Relaxed surfaces of CoSSe (P213)

Miller indices refer to the conventional cell with roughly a = 5.7 Å. A slab's termination, or an adsorbate's site, needn't be the most stable one. Unless it was free, the lattice is the bulk crystal's, which may come from another functional.

A (100) slab with Cl added as an adsorbate (ClCo16S16Se16, net moment 15 μB), relaxed in r2SCAN with the first 24 atoms held:
49
Lattice="5.7087 5.7087 0 -5.7087 5.7087 0 0 0 23.9168" pbc="T T F"
Se 0.701 4.987 5.644
Se 0.701 10.696 5.644
S -3.538 7.828 5.749
S 2.17 7.828 5.749
Co -2.858 5.796 6.424
Co 2.851 5.796 6.424
Co 0.114 2.825 6.498
Co 0.114 8.534 6.498
S -0.649 0.661 6.886
Se -2.174 3.533 6.906
S -0.649 6.37 6.886
Se -2.174 9.241 6.906
S 0.655 3.522 8.645
Se -3.528 6.388 8.634
Se 2.181 6.388 8.634
S 0.655 9.23 8.645
Co -0.051 5.666 9.211
Co 5.658 5.666 9.211
Co -2.899 2.921 9.302
Co 2.809 2.921 9.302
Se -0.67 2.192 9.921
S -2.201 5.06 9.904
S 3.508 5.06 9.904
Se -0.67 7.901 9.921
Se 0.673 5.039 11.485
S -3.513 7.903 11.538
S 2.204 7.922 11.483
Se 0.661 10.75 11.48
Co -2.812 5.765 12.105
Co 2.895 5.771 12.116
Co 0.051 2.808 12.196
Co 0.05 8.516 12.209
S -0.658 0.665 12.749
Se -2.179 3.526 12.752
S -0.653 6.367 12.759
Se 3.507 3.508 12.857
Se -3.523 6.357 14.444
S 0.632 3.501 14.487
Se 2.183 6.382 14.49
S 0.666 9.211 14.468
Co -2.837 2.933 14.948
Co -0.112 5.679 14.907
Co 5.6 5.675 14.871
Co 2.846 2.911 15.042
S -2.176 4.967 15.634
S 3.576 4.994 15.641
Se -0.71 2.129 15.736
Se -0.673 7.858 15.749
Cl 2.312 2.462 17.168
